Relaxed structures from a DFT study of an adlayer of NH3 on Ni(111)

They can include metastable forms and reference structures, such as a clean host or a free molecule. Learned potentials proposed many of the starting structures, and made any amorphous part.

A slab (H12N4Ni64, net moment 39.3 μB), relaxed in rev-vdW-DF2 with the first 32 atoms held:
80
Lattice="9.8909 0 0 -4.9455 8.5658 0 0 0 22.5" pbc="T T F"
Ni 0 0 6
Ni 2.473 0 6
Ni 4.946 0 6
Ni 7.418 0 6
Ni -1.236 2.141 6
Ni 1.236 2.141 6
Ni 3.709 2.141 6
Ni 6.182 2.141 6
Ni -2.473 4.283 6
Ni 0 4.283 6
Ni 2.473 4.283 6
Ni 4.946 4.283 6
Ni -3.709 6.424 6
Ni -1.236 6.424 6
Ni 1.236 6.424 6
Ni 3.709 6.424 6
Ni 0 1.428 8.019
Ni 2.473 1.428 8.019
Ni 4.946 1.428 8.019
Ni 7.418 1.428 8.019
Ni -1.236 3.569 8.019
Ni 1.236 3.569 8.019
Ni 3.709 3.569 8.019
Ni 6.182 3.569 8.019
Ni -2.473 5.71 8.019
Ni 0 5.71 8.019
Ni 2.473 5.71 8.019
Ni 4.946 5.71 8.019
Ni -3.709 7.852 8.019
Ni -1.236 7.852 8.019
Ni 1.236 7.852 8.019
Ni 3.709 7.852 8.019
Ni 1.244 0.712 10.011
Ni 3.723 0.704 10.042
Ni 6.176 0.705 10.048
Ni 8.658 0.721 10.041
Ni -0.005 2.846 10.048
Ni 7.434 2.843 10.043
Ni 2.476 2.866 10.042
Ni 4.953 2.853 10.011
Ni -1.229 4.995 10.011
Ni 1.25 4.986 10.042
Ni 3.703 4.987 10.048
Ni 6.186 5.004 10.041
Ni -2.478 7.128 10.047
Ni 0.004 7.149 10.042
Ni 2.481 7.136 10.011
Ni 4.962 7.126 10.043
Ni 2.464 0.01 12.001
Ni 1.252 2.123 12
Ni 3.719 2.144 12
Ni 6.177 2.154 12.001
Ni -2.46 4.281 12
Ni -0.009 4.293 12.001
Ni 4.957 4.263 12.001
Ni -1.22 6.406 12
Ni 1.247 6.427 12
Ni 3.705 6.437 12.002
Ni 2.484 8.546 12.001
Ni -4.933 8.564 12
Ni -1.233 2.134 12.165
Ni 2.473 4.281 12.165
Ni -3.705 6.417 12.165
Ni 0 8.564 12.165
N 4.916 0.042 14.198
N -1.196 2.082 14.198
N 2.446 4.324 14.198
N -3.667 6.366 14.197
H 3.942 0.054 14.519
H 5.382 0.895 14.525
H 8.192 1.25 14.525
H -0.222 2.024 14.515
H 1.472 4.325 14.521
H 2.903 5.183 14.524
H 5.718 5.536 14.526
H -2.692 6.305 14.513
H -1.636 2.926 14.578
H 2.936 3.505 14.574
H -4.103 7.212 14.578
H 0.451 7.783 14.575

A slab (H15N5Ni64, net moment 39.3 μB), relaxed in rev-vdW-DF2 with the first 32 atoms held:
84
Lattice="9.8909 0 0 -4.9455 8.5658 0 0 0 22.5" pbc="T T F"
Ni 0 0 6
Ni 2.473 0 6
Ni 4.946 0 6
Ni 7.418 0 6
Ni -1.236 2.141 6
Ni 1.236 2.141 6
Ni 3.709 2.141 6
Ni 6.182 2.141 6
Ni -2.473 4.283 6
Ni 0 4.283 6
Ni 2.473 4.283 6
Ni 4.946 4.283 6
Ni -3.709 6.424 6
Ni -1.236 6.424 6
Ni 1.236 6.424 6
Ni 3.709 6.424 6
Ni 0 1.428 8.019
Ni 2.473 1.428 8.019
Ni 4.946 1.428 8.019
Ni 7.418 1.428 8.019
Ni -1.236 3.569 8.019
Ni 1.236 3.569 8.019
Ni 3.709 3.569 8.019
Ni 6.182 3.569 8.019
Ni -2.473 5.71 8.019
Ni 0 5.71 8.019
Ni 2.473 5.71 8.019
Ni 4.946 5.71 8.019
Ni -3.709 7.852 8.019
Ni -1.236 7.852 8.019
Ni 1.236 7.852 8.019
Ni 3.709 7.852 8.019
Ni 1.23 0.706 10.046
Ni 3.71 0.726 10.034
Ni 6.194 0.71 10.002
Ni -0.003 2.842 10.045
Ni 4.938 2.847 10.037
Ni 7.438 2.848 10.028
Ni -1.228 5.006 10.038
Ni 1.254 4.982 10.036
Ni 3.704 4.982 10.037
Ni 6.181 4.989 9.999
Ni -2.454 7.13 10.039
Ni -0.009 7.126 10.026
Ni 2.481 7.14 10.002
Ni 4.956 7.149 10.028
Ni 8.675 0.719 10.094
Ni 2.489 2.857 10.095
Ni 1.233 2.133 12.015
Ni 6.189 2.13 11.97
Ni 0.005 4.279 11.985
Ni 4.971 4.29 12.005
Ni 7.399 4.294 11.984
Ni 1.247 6.441 11.979
Ni 3.708 6.427 11.967
Ni 6.187 6.392 11.985
Ni 2.448 8.546 12.014
Ni -2.466 8.562 11.985
Ni 0.026 8.555 11.978
Ni 3.731 2.121 12.168
Ni 8.643 2.158 12.167
Ni 2.471 4.301 12.168
Ni -1.228 6.422 12.164
Ni 4.961 8.536 12.169
N 3.997 1.937 14.2
N 8.368 2.327 14.2
N 2.451 4.614 14.201
N -1.143 6.462 14.208
N 4.974 8.208 14.201
H 4.572 1.092 14.322
H 7.785 3.166 14.324
H 1.997 5.528 14.331
H 5.409 7.282 14.322
H -0.291 6.97 14.48
H 7.835 1.526 14.562
H 4.529 2.73 14.579
H 3.406 4.688 14.573
H -1.104 5.511 14.592
H -1.961 6.943 14.599
H 4.014 8.145 14.565
H 0.568 0.336 14.735
H 3.118 1.816 14.719
H -0.651 2.444 14.732
H 1.919 3.905 14.722

A slab (H15N5Ni64, net moment 39.3 μB), relaxed in rev-vdW-DF2 with the first 32 atoms held:
84
Lattice="9.8909 0 0 -4.9455 8.5658 0 0 0 22.5" pbc="T T F"
Ni 0 0 6
Ni 2.473 0 6
Ni 4.946 0 6
Ni 7.418 0 6
Ni -1.236 2.141 6
Ni 1.236 2.141 6
Ni 3.709 2.141 6
Ni 6.182 2.141 6
Ni -2.473 4.283 6
Ni 0 4.283 6
Ni 2.473 4.283 6
Ni 4.946 4.283 6
Ni -3.709 6.424 6
Ni -1.236 6.424 6
Ni 1.236 6.424 6
Ni 3.709 6.424 6
Ni 0 1.428 8.019
Ni 2.473 1.428 8.019
Ni 4.946 1.428 8.019
Ni 7.418 1.428 8.019
Ni -1.236 3.569 8.019
Ni 1.236 3.569 8.019
Ni 3.709 3.569 8.019
Ni 6.182 3.569 8.019
Ni -2.473 5.71 8.019
Ni 0 5.71 8.019
Ni 2.473 5.71 8.019
Ni 4.946 5.71 8.019
Ni -3.709 7.852 8.019
Ni -1.236 7.852 8.019
Ni 1.236 7.852 8.019
Ni 3.709 7.852 8.019
Ni 3.706 0.705 10.036
Ni 6.201 0.713 10.039
Ni 8.652 0.702 10.043
Ni 0.015 2.838 10.034
Ni 2.468 2.842 10.039
Ni 4.95 2.864 10.042
Ni 7.424 2.866 10.044
Ni -1.25 4.984 10.02
Ni 1.243 4.999 9.993
Ni 3.728 4.989 10.028
Ni -2.472 7.145 10.035
Ni 0.008 7.137 10.004
Ni 2.477 7.147 10.04
Ni 4.955 7.137 10.009
Ni 1.257 0.718 10.094
Ni 6.187 4.977 10.087
Ni 3.722 2.131 11.989
Ni 6.18 2.135 12.006
Ni 8.656 2.128 11.987
Ni 0.02 4.3 11.967
Ni 2.455 4.303 11.969
Ni -3.717 6.438 11.996
Ni -1.207 6.415 11.968
Ni 1.228 6.404 12.008
Ni 3.717 6.43 11.984
Ni 4.945 8.548 12.012
Ni 0.017 8.557 11.984
Ni 1.235 2.157 12.169
Ni -2.447 4.283 12.164
Ni 4.92 4.28 12.165
Ni -2.446 8.541 12.169
Ni 2.472 8.556 12.169
N 1.136 2.407 14.213
N -2.177 4.333 14.206
N 4.605 4.361 14.198
N -2.195 8.315 14.2
N 2.401 8.402 14.2
H 0.885 3.396 14.344
H 3.583 4.391 14.308
H -1.193 4.605 14.334
H -1.651 7.449 14.309
H 1.833 7.579 14.437
H 3.312 0.511 14.602
H 6.914 0.672 14.609
H 0.396 1.819 14.617
H 7.567 3.409 14.632
H 4.979 5.228 14.606
H 3.348 8.275 14.576
H 2.017 2.24 14.712
H 4.969 3.539 14.696
H -2.757 5.029 14.688
H -3.085 8.214 14.704

A slab (H15N5Ni64, net moment 39.2 μB), relaxed in rev-vdW-DF2 with the first 32 atoms held:
84
Lattice="9.8909 0 0 -4.9455 8.5658 0 0 0 22.5" pbc="T T F"
Ni 0 0 6
Ni 2.473 0 6
Ni 4.946 0 6
Ni 7.418 0 6
Ni -1.236 2.141 6
Ni 1.236 2.141 6
Ni 3.709 2.141 6
Ni 6.182 2.141 6
Ni -2.473 4.283 6
Ni 0 4.283 6
Ni 2.473 4.283 6
Ni 4.946 4.283 6
Ni -3.709 6.424 6
Ni -1.236 6.424 6
Ni 1.236 6.424 6
Ni 3.709 6.424 6
Ni 0 1.428 8.019
Ni 2.473 1.428 8.019
Ni 4.946 1.428 8.019
Ni 7.418 1.428 8.019
Ni -1.236 3.569 8.019
Ni 1.236 3.569 8.019
Ni 3.709 3.569 8.019
Ni 6.182 3.569 8.019
Ni -2.473 5.71 8.019
Ni 0 5.71 8.019
Ni 2.473 5.71 8.019
Ni 4.946 5.71 8.019
Ni -3.709 7.852 8.019
Ni -1.236 7.852 8.019
Ni 1.236 7.852 8.019
Ni 3.709 7.852 8.019
Ni 1.242 0.719 10.007
Ni 3.716 0.722 10.028
Ni 6.199 0.706 10.04
Ni 8.652 0.698 10.034
Ni 4.937 2.843 10.039
Ni 0.014 2.864 10.037
Ni 7.422 2.852 10.001
Ni -1.218 4.986 10.038
Ni 3.701 4.989 10.036
Ni 6.184 5.009 10.03
Ni -2.473 7.126 10.032
Ni 0.005 7.13 9.998
Ni 2.477 7.147 10.039
Ni 4.968 7.13 10.039
Ni 2.495 2.862 10.096
Ni 1.243 4.974 10.085
Ni 0.017 0.012 12.003
Ni 1.226 2.116 12.011
Ni 8.651 2.135 11.976
Ni 6.199 2.156 11.994
Ni 4.965 4.277 11.989
Ni 7.402 4.265 11.979
Ni -1.216 6.436 11.991
Ni 1.225 6.442 11.996
Ni 3.724 6.439 11.974
Ni 0.006 8.532 11.978
Ni -2.479 8.563 11.976
Ni 7.426 0.002 12.169
Ni 3.735 2.106 12.166
Ni -0.025 4.274 12.165
Ni 2.49 4.296 12.165
Ni -3.696 6.421 12.164
N 7.422 0.159 14.206
N 3.807 1.75 14.196
N -0.353 4.155 14.197
N 2.681 4.605 14.208
N -3.551 6.473 14.202
H 4.178 0.793 14.28
H -1.366 3.991 14.287
H 7.223 1.14 14.442
H 3.69 4.693 14.385
H 2.254 5.523 14.39
H -2.615 6.825 14.442
H 2.863 1.75 14.604
H 0.126 3.343 14.606
H 6.221 5.532 14.596
H 5.639 7.108 14.599
H 1.753 8.123 14.619
H 3.396 8.476 14.587
H 4.427 2.387 14.713
H -0.114 5.015 14.706
H 2.286 3.917 14.86

A slab (H18N6Ni64, net moment 39.4 μB), relaxed in rev-vdW-DF2 with the first 32 atoms held:
88
Lattice="9.8909 0 0 -4.9455 8.5658 0 0 0 22.5" pbc="T T F"
Ni 0 0 6
Ni 2.473 0 6
Ni 4.946 0 6
Ni 7.418 0 6
Ni -1.236 2.141 6
Ni 1.236 2.141 6
Ni 3.709 2.141 6
Ni 6.182 2.141 6
Ni -2.473 4.283 6
Ni 0 4.283 6
Ni 2.473 4.283 6
Ni 4.946 4.283 6
Ni -3.709 6.424 6
Ni -1.236 6.424 6
Ni 1.236 6.424 6
Ni 3.709 6.424 6
Ni 0 1.428 8.019
Ni 2.473 1.428 8.019
Ni 4.946 1.428 8.019
Ni 7.418 1.428 8.019
Ni -1.236 3.569 8.019
Ni 1.236 3.569 8.019
Ni 3.709 3.569 8.019
Ni 6.182 3.569 8.019
Ni -2.473 5.71 8.019
Ni 0 5.71 8.019
Ni 2.473 5.71 8.019
Ni 4.946 5.71 8.019
Ni -3.709 7.852 8.019
Ni -1.236 7.852 8.019
Ni 1.236 7.852 8.019
Ni 3.709 7.852 8.019
Ni 6.198 0.704 10.03
Ni 8.651 0.703 10.029
Ni 0.025 2.842 10.03
Ni 4.933 2.842 10.029
Ni 7.425 2.871 10.021
Ni -1.241 4.984 10.024
Ni 1.258 4.983 10.03
Ni 3.701 4.983 10.028
Ni 6.2 4.985 10.026
Ni 0.002 7.135 9.99
Ni 2.479 7.146 10.035
Ni 4.956 7.134 9.99
Ni -2.466 7.152 10.033
Ni 1.261 0.724 10.079
Ni 3.698 0.724 10.081
Ni 2.479 2.853 10.149
Ni 6.209 2.138 11.959
Ni 8.642 2.137 11.96
Ni -0.001 4.293 11.974
Ni 4.96 4.292 11.973
Ni -1.204 6.412 11.973
Ni 1.217 6.433 11.976
Ni 3.743 6.431 11.975
Ni 6.164 6.414 11.975
Ni 0.023 8.533 11.98
Ni 4.938 8.533 11.978
Ni 1.205 2.135 12.169
Ni 3.754 2.135 12.175
Ni -2.466 4.285 12.16
Ni 2.48 4.324 12.172
Ni -2.465 8.526 12.169
Ni 2.479 8.559 12.168
N 0.755 2.132 14.207
N 4.235 2.14 14.219
N -2.458 4.395 14.214
N 2.484 4.767 14.218
N -2.451 8.08 14.219
N 2.493 8.447 14.22
H 0.169 1.297 14.344
H 4.837 1.313 14.332
H 0.156 2.956 14.348
H 4.832 2.971 14.335
H -1.615 7.489 14.341
H 1.65 5.355 14.356
H 3.319 5.356 14.354
H -3.284 7.491 14.361
H -1.619 4.908 14.515
H 6.597 4.912 14.52
H 1.658 7.934 14.532
H 3.333 7.93 14.516
H 7.445 0.81 14.66
H 7.432 3.466 14.654
H 2.505 0.241 14.948
H 1.485 2.135 14.937
H 2.486 4.034 14.941
H 3.538 2.137 14.98

A slab (H18N6Ni64, net moment 39.3 μB), relaxed in rev-vdW-DF2 with the first 32 atoms held:
88
Lattice="9.8909 0 0 -4.9455 8.5658 0 0 0 22.5" pbc="T T F"
Ni 0 0 6
Ni 2.473 0 6
Ni 4.946 0 6
Ni 7.418 0 6
Ni -1.236 2.141 6
Ni 1.236 2.141 6
Ni 3.709 2.141 6
Ni 6.182 2.141 6
Ni -2.473 4.283 6
Ni 0 4.283 6
Ni 2.473 4.283 6
Ni 4.946 4.283 6
Ni -3.709 6.424 6
Ni -1.236 6.424 6
Ni 1.236 6.424 6
Ni 3.709 6.424 6
Ni 0 1.428 8.019
Ni 2.473 1.428 8.019
Ni 4.946 1.428 8.019
Ni 7.418 1.428 8.019
Ni -1.236 3.569 8.019
Ni 1.236 3.569 8.019
Ni 3.709 3.569 8.019
Ni 6.182 3.569 8.019
Ni -2.473 5.71 8.019
Ni 0 5.71 8.019
Ni 2.473 5.71 8.019
Ni 4.946 5.71 8.019
Ni -3.709 7.852 8.019
Ni -1.236 7.852 8.019
Ni 1.236 7.852 8.019
Ni 3.709 7.852 8.019
Ni 1.245 0.729 10.029
Ni 3.715 0.732 10.027
Ni 6.198 0.704 10.03
Ni 8.641 0.698 10.022
Ni 0.024 2.844 10.03
Ni 4.937 2.849 10.034
Ni 7.422 2.873 10.017
Ni -1.239 4.987 10.038
Ni 1.26 4.981 10.027
Ni 3.706 4.98 10.034
Ni -2.476 7.129 10.037
Ni -0.003 7.13 9.991
Ni 2.48 7.145 10.029
Ni 4.969 7.121 10.019
Ni 6.202 5 10.084
Ni 2.481 2.852 10.151
Ni 6.205 2.139 11.961
Ni 8.649 2.122 11.955
Ni 0.01 4.287 11.974
Ni 4.951 4.279 11.995
Ni -1.209 6.431 12.01
Ni 1.213 6.431 11.967
Ni 3.724 6.431 11.964
Ni -0.001 8.531 11.969
Ni -2.457 8.562 11.973
Ni 4.934 8.556 11.956
Ni 1.213 2.12 12.172
Ni 3.749 2.118 12.18
Ni -2.45 4.264 12.161
Ni 2.478 4.314 12.176
Ni -3.707 6.441 12.16
Ni 2.471 8.557 12.176
H 0.05 1.347 14.234
N 0.905 1.923 14.223
N 4.137 1.872 14.223
N -2.208 4.095 14.209
N 2.435 4.751 14.22
N -3.703 6.707 14.207
N 2.297 8.434 14.232
H 5.138 2.109 14.284
H -1.75 3.183 14.331
H 1.588 5.327 14.346
H 4.042 0.866 14.425
H 3.255 5.353 14.375
H -4.261 7.555 14.368
H 1.398 7.971 14.426
H -2.744 6.887 14.538
H -1.571 4.824 14.56
H 3.051 7.868 14.642
H 7.244 0.79 14.687
H 1.635 1.412 14.736
H 0.693 2.8 14.716
H 6.816 4.087 14.762
H 5.764 5.944 14.752
H 3.645 2.411 14.949
H 2.438 4.016 14.941

A slab (H18N6Ni64, net moment 39.4 μB), relaxed in rev-vdW-DF2 with the first 32 atoms held:
88
Lattice="9.8909 0 0 -4.9455 8.5658 0 0 0 22.5" pbc="T T F"
Ni 0 0 6
Ni 2.473 0 6
Ni 4.946 0 6
Ni 7.418 0 6
Ni -1.236 2.141 6
Ni 1.236 2.141 6
Ni 3.709 2.141 6
Ni 6.182 2.141 6
Ni -2.473 4.283 6
Ni 0 4.283 6
Ni 2.473 4.283 6
Ni 4.946 4.283 6
Ni -3.709 6.424 6
Ni -1.236 6.424 6
Ni 1.236 6.424 6
Ni 3.709 6.424 6
Ni 0 1.428 8.019
Ni 2.473 1.428 8.019
Ni 4.946 1.428 8.019
Ni 7.418 1.428 8.019
Ni -1.236 3.569 8.019
Ni 1.236 3.569 8.019
Ni 3.709 3.569 8.019
Ni 6.182 3.569 8.019
Ni -2.473 5.71 8.019
Ni 0 5.71 8.019
Ni 2.473 5.71 8.019
Ni 4.946 5.71 8.019
Ni -3.709 7.852 8.019
Ni -1.236 7.852 8.019
Ni 1.236 7.852 8.019
Ni 3.709 7.852 8.019
Ni 1.249 0.719 10.025
Ni 3.716 0.71 10.002
Ni 8.651 0.707 10.031
Ni 0.015 2.841 10.036
Ni 4.956 2.842 10.027
Ni 7.411 2.849 10.035
Ni -1.225 5.006 10.036
Ni 1.25 4.986 10.032
Ni 3.695 4.982 10.019
Ni 6.191 5.004 10.031
Ni -0.004 7.135 10.026
Ni 4.971 7.122 10.02
Ni 2.48 7.158 10.019
Ni 6.204 0.722 10.082
Ni 2.462 2.86 10.082
Ni -2.464 7.115 10.081
Ni 2.496 0.002 11.989
Ni 4.937 0.007 11.99
Ni 3.714 2.12 11.991
Ni -1.237 2.15 11.988
Ni -2.452 4.278 11.988
Ni -0.001 4.268 11.99
Ni 4.936 4.287 11.955
Ni 1.259 6.432 11.955
Ni 3.716 6.42 11.962
Ni 4.954 8.545 11.956
Ni 1.224 2.112 12.159
Ni 6.175 2.167 12.162
Ni 2.48 4.292 12.16
Ni -1.196 6.417 12.163
Ni 6.176 6.416 12.16
Ni 2.49 8.555 12.162
N 1.119 1.781 14.204
N 5.952 2.425 14.208
N 2.437 4.466 14.217
N 6.058 6.28 14.216
N -0.849 6.481 14.208
N 2.675 8.506 14.217
H 0.696 0.845 14.258
H 5.352 3.259 14.263
H 0.174 6.582 14.254
H 2.791 5.405 14.437
H 5.069 6.112 14.44
H 3.316 7.732 14.429
H 8.05 0.806 14.569
H 1.473 4.404 14.569
H 6.598 5.475 14.559
H 5.448 1.649 14.66
H 2.045 1.729 14.651
H 0.507 2.435 14.713
H 6.827 2.63 14.711
H 3.021 3.779 14.713
H -1.106 5.625 14.718
H -3.53 7.127 14.716
H -1.262 7.309 14.659
H 1.792 8.34 14.719

A slab (H18N6Ni64, net moment 39.3 μB), relaxed in rev-vdW-DF2 with the first 32 atoms held:
88
Lattice="9.8909 0 0 -4.9455 8.5658 0 0 0 22.5" pbc="T T F"
Ni 0 0 6
Ni 2.473 0 6
Ni 4.946 0 6
Ni 7.418 0 6
Ni -1.236 2.141 6
Ni 1.236 2.141 6
Ni 3.709 2.141 6
Ni 6.182 2.141 6
Ni -2.473 4.283 6
Ni 0 4.283 6
Ni 2.473 4.283 6
Ni 4.946 4.283 6
Ni -3.709 6.424 6
Ni -1.236 6.424 6
Ni 1.236 6.424 6
Ni 3.709 6.424 6
Ni 0 1.428 8.019
Ni 2.473 1.428 8.019
Ni 4.946 1.428 8.019
Ni 7.418 1.428 8.019
Ni -1.236 3.569 8.019
Ni 1.236 3.569 8.019
Ni 3.709 3.569 8.019
Ni 6.182 3.569 8.019
Ni -2.473 5.71 8.019
Ni 0 5.71 8.019
Ni 2.473 5.71 8.019
Ni 4.946 5.71 8.019
Ni -3.709 7.852 8.019
Ni -1.236 7.852 8.019
Ni 1.236 7.852 8.019
Ni 3.709 7.852 8.019
Ni 1.228 0.704 10.036
Ni 3.728 0.699 10.032
Ni 6.177 0.705 10.036
Ni 8.671 0.704 10.03
Ni 0.007 2.865 10.042
Ni 2.479 2.85 10.002
Ni 4.952 2.864 10.037
Ni 7.419 2.852 9.997
Ni -1.221 4.985 10.038
Ni 1.228 4.989 10.036
Ni 3.729 4.993 10.041
Ni -2.478 7.125 10.034
Ni 2.488 7.13 10.009
Ni 0.009 7.152 10.034
Ni 6.172 5.004 10.083
Ni 4.969 7.143 10.097
Ni 2.482 0.01 11.985
Ni 1.264 2.143 11.992
Ni 3.692 2.127 11.98
Ni 6.208 2.136 11.99
Ni 8.634 2.152 11.978
Ni 2.471 4.273 11.987
Ni 7.434 4.252 11.992
Ni -1.211 6.421 11.967
Ni 1.261 6.421 11.99
Ni 3.689 6.418 12.017
Ni 2.475 8.55 11.986
Ni -0.009 0.028 12.161
Ni 0.008 4.285 12.181
Ni 4.933 4.256 12.159
Ni -3.681 6.421 12.17
Ni 0.008 8.56 12.175
N 5.018 0.096 14.211
N 9.68 0.291 14.194
N 4.739 3.991 14.195
N 0.075 4.176 14.214
N -3.277 6.425 14.214
H 8.97 1.031 14.289
H 4.035 3.246 14.296
H 5.756 0.774 14.44
H 0.818 3.502 14.441
H -2.686 5.599 14.377
H 2.295 6.415 14.419
H -2.696 7.256 14.383
H 4.122 0.459 14.556
H 0.66 0.609 14.638
H 5.616 3.677 14.63
H -0.818 3.807 14.562
H 4.381 4.829 14.67
H 0.295 5.07 14.675
H 0.296 7.768 14.671
H 4.377 8.016 14.665
H 5.842 6.419 14.894
N 1.963 6.415 15.406
H 2.358 5.588 15.867
H 2.367 7.235 15.869

A slab (H21N7Ni64, net moment 39.3 μB), relaxed in rev-vdW-DF2 with the first 32 atoms held:
92
Lattice="9.8909 0 0 -4.9455 8.5658 0 0 0 22.5" pbc="T T F"
Ni 0 0 6
Ni 2.473 0 6
Ni 4.946 0 6
Ni 7.418 0 6
Ni -1.236 2.141 6
Ni 1.236 2.141 6
Ni 3.709 2.141 6
Ni 6.182 2.141 6
Ni -2.473 4.283 6
Ni 0 4.283 6
Ni 2.473 4.283 6
Ni 4.946 4.283 6
Ni -3.709 6.424 6
Ni -1.236 6.424 6
Ni 1.236 6.424 6
Ni 3.709 6.424 6
Ni 0 1.428 8.019
Ni 2.473 1.428 8.019
Ni 4.946 1.428 8.019
Ni 7.418 1.428 8.019
Ni -1.236 3.569 8.019
Ni 1.236 3.569 8.019
Ni 3.709 3.569 8.019
Ni 6.182 3.569 8.019
Ni -2.473 5.71 8.019
Ni 0 5.71 8.019
Ni 2.473 5.71 8.019
Ni 4.946 5.71 8.019
Ni -3.709 7.852 8.019
Ni -1.236 7.852 8.019
Ni 1.236 7.852 8.019
Ni 3.709 7.852 8.019
Ni 1.246 0.713 9.998
Ni 3.713 0.724 10.026
Ni 6.203 0.703 10.022
Ni 8.647 0.703 10.025
Ni 4.936 2.844 10.035
Ni 0.01 2.853 9.998
Ni 7.423 2.87 10.028
Ni 1.254 4.983 10.029
Ni 3.704 4.986 10.031
Ni -0.013 7.123 10.015
Ni 4.969 7.126 10.026
Ni 2.48 7.154 10.021
Ni 2.496 2.862 10.093
Ni -1.244 5 10.081
Ni 6.199 5 10.083
Ni -2.464 7.115 10.08
Ni 0.011 0.019 11.973
Ni 2.462 0.014 11.978
Ni -1.208 2.133 11.976
Ni 1.216 2.123 12.001
Ni 6.183 2.128 11.962
Ni 0.019 4.252 11.986
Ni 4.936 4.268 11.987
Ni 1.251 6.431 11.95
Ni 3.704 6.429 11.959
Ni 0.016 8.56 11.954
Ni 7.427 0.001 12.173
Ni 3.72 2.114 12.189
Ni 2.465 4.297 12.179
Ni 7.424 4.252 12.165
Ni -1.208 6.436 12.158
Ni 6.156 6.431 12.163
N 7.497 0.104 14.241
N 3.752 1.821 14.237
N 7.395 3.836 14.229
N 2.459 4.501 14.222
N -0.801 6.495 14.217
N 5.864 6.709 14.208
H -0.011 7.155 14.247
H 4.092 0.857 14.33
H 8.041 3.037 14.293
H 4.843 6.812 14.287
H 0.469 1.936 14.41
H 6.445 3.487 14.416
H 2.016 5.405 14.417
H -3.607 7.619 14.443
H 8.397 0.524 14.509
H -0.439 5.575 14.501
H 6.742 0.706 14.593
H 3.429 4.554 14.557
H 2.83 1.885 14.698
H 4.414 2.433 14.731
H 1.956 3.762 14.736
H 2.473 7.752 14.698
H 6.165 5.998 14.889
H -1.507 6.81 14.898
H -2.242 4.512 14.965
N 0.775 2.068 15.398
H 0.755 1.147 15.85
H 0.064 2.639 15.869

A slab (H21N7Ni64, net moment 39.1 μB), relaxed in rev-vdW-DF2 with the first 32 atoms held:
92
Lattice="9.8909 0 0 -4.9455 8.5658 0 0 0 22.5" pbc="T T F"
Ni 0 0 6
Ni 2.473 0 6
Ni 4.946 0 6
Ni 7.418 0 6
Ni -1.236 2.141 6
Ni 1.236 2.141 6
Ni 3.709 2.141 6
Ni 6.182 2.141 6
Ni -2.473 4.283 6
Ni 0 4.283 6
Ni 2.473 4.283 6
Ni 4.946 4.283 6
Ni -3.709 6.424 6
Ni -1.236 6.424 6
Ni 1.236 6.424 6
Ni 3.709 6.424 6
Ni 0 1.428 8.019
Ni 2.473 1.428 8.019
Ni 4.946 1.428 8.019
Ni 7.418 1.428 8.019
Ni -1.236 3.569 8.019
Ni 1.236 3.569 8.019
Ni 3.709 3.569 8.019
Ni 6.182 3.569 8.019
Ni -2.473 5.71 8.019
Ni 0 5.71 8.019
Ni 2.473 5.71 8.019
Ni 4.946 5.71 8.019
Ni -3.709 7.852 8.019
Ni -1.236 7.852 8.019
Ni 1.236 7.852 8.019
Ni 3.709 7.852 8.019
Ni 1.237 0.725 10.033
Ni 3.716 0.731 10.041
Ni 6.207 0.7 10.031
Ni 8.647 0.699 10.037
Ni 0.016 2.849 10.034
Ni 4.937 2.845 10.036
Ni 7.425 2.87 10.021
Ni 1.241 4.991 10.004
Ni 3.712 4.989 10.003
Ni 6.203 4.986 10.042
Ni -2.456 7.133 10.04
Ni -0.006 7.128 10.033
Ni 2.478 7.146 10.042
Ni 4.957 7.129 10.005
Ni 2.474 2.831 10.092
Ni -1.242 5.004 10.083
Ni 2.468 0.005 11.981
Ni 4.963 0.009 11.971
Ni 6.197 2.126 11.969
Ni 8.648 2.128 11.963
Ni 0.029 4.286 11.996
Ni 2.479 4.311 11.995
Ni 4.94 4.3 11.987
Ni 1.249 6.404 11.992
Ni 3.731 6.403 12
Ni 6.171 6.431 12.009
Ni 4.953 8.531 11.984
Ni 1.208 2.134 12.175
Ni 3.733 2.151 12.193
Ni 7.415 4.266 12.151
Ni -1.224 6.446 12.16
Ni 2.487 8.542 12.199
N 0.966 1.98 14.206
N 3.924 2.327 14.238
N 7.423 4.066 14.197
N -1.179 6.785 14.21
H -0.846 7.758 14.244
N 2.486 8.408 14.242
H -0.047 1.95 14.365
H 4.928 2.465 14.389
H 7.12 3.102 14.385
H 1.672 4.964 14.363
H 4.922 6.243 14.373
H 1.353 1.078 14.51
H 1.541 8.136 14.535
H 3.417 3.136 14.634
H -1.52 4.18 14.575
H -2.116 6.761 14.635
H 3.151 7.719 14.626
H 7.636 0.757 14.66
H 6.777 4.714 14.666
H -0.525 6.202 14.749
H 3.649 1.481 14.752
H 1.373 2.754 14.754
N 2.003 4.726 15.32
N 4.76 6.448 15.381
H 2.726 5.426 15.536
H 5.422 7.185 15.644
H 5.005 5.612 15.922
H 1.23 4.883 15.975
